Relaxed crystal structures

K2OsBr6 (I4/mmm), relaxed in r2SCAN+rVV10:
{"group": "I4/mmm", "cell": {"a": 7.464, "c": 9.618}, "sites": [["K", "4d", 0, 0.5, 0.25], ["Os", "2a", 0, 0, 0], ["Br", "4e", 0, 0, 0.2549], ["Br", "8h", 0.2373, 0.2373, 0]]}

KOsWO6 (Imma), relaxed in r2SCAN+rVV10:
{"group": "Imma", "cell": {"a": 7.248, "b": 7.13, "c": 10.229}, "sites": [["K", "4e", 0, 0.25, 0.3515], ["Os", "4a", 0, 0, 0], ["W", "4d", 0.25, 0.25, 0.75], ["O", "4e", 0, 0.25, 0.0636], ["O", "4e", 0, 0.25, 0.6872], ["O", "16j", 0.1882, 0.0594, 0.8713]]}

KOs2O5(OH) (C2), relaxed in r2SCAN+rVV10:
{"group": "C2", "cell": {"a": 9.951, "b": 10.379, "c": 7.166, "beta": 134.09}, "sites": [["K", "2a", 0, 0.95, 0], ["K", "2b", 0, 0.3177, 0.5], ["Os", "4c", 0.4875, 0.1401, 0.7361], ["Os", "4c", 0.7513, 0.8768, 0.2631], ["O", "4c", 0.7133, 0.0125, 0.0068], ["O", "4c", 0.2866, 0.2611, 0.5049], ["O", "2a", 0, 0.6908, 0], ["O", "2a", 0, 0.3281, 0], ["O", "4c", 0.6813, 0.0053, 0.3702], ["O", "4c", 0.6842, 0.261, 0.8725], ["O", "2b", 0, 0.947, 0.5], ["O", "2b", 0, 0.58, 0.5], ["H", "4c", 0.8162, 0.0714, 0.1274]]}

KCrOsO6 (Imma), relaxed in r2SCAN+rVV10:
{"group": "Imma", "cell": {"a": 7.119, "b": 6.811, "c": 9.987}, "sites": [["K", "4e", 0, 0.25, 0.3611], ["Cr", "4a", 0, 0, 0], ["Os", "4d", 0.25, 0.25, 0.75], ["O", "4e", 0, 0.25, 0.0504], ["O", "4e", 0, 0.25, 0.6784], ["O", "16j", 0.1904, 0.0542, 0.8713]]}

KOsSbO6 (Imma), relaxed in r2SCAN:
{"group": "Imma", "cell": {"a": 7.165, "b": 7.211, "c": 10.171}, "sites": [["K", "4e", 0, 0.25, 0.368], ["Os", "4a", 0, 0, 0], ["Sb", "4d", 0.25, 0.25, 0.75], ["O", "4e", 0, 0.25, 0.0539], ["O", "4e", 0, 0.25, 0.6717], ["O", "16j", 0.1886, 0.0445, 0.8727]]}

KOsO2F2 (P4/mbm), relaxed in r2SCAN+rVV10:
{"group": "P4/mbm", "cell": {"a": 5.193, "c": 6.445}, "sites": [["K", "2c", 0, 0.5, 0.5], ["Os", "2a", 0, 0, 0], ["O", "4g", 0.2111, 0.7111, 0], ["F", "4e", 0, 0, 0.3089]]}
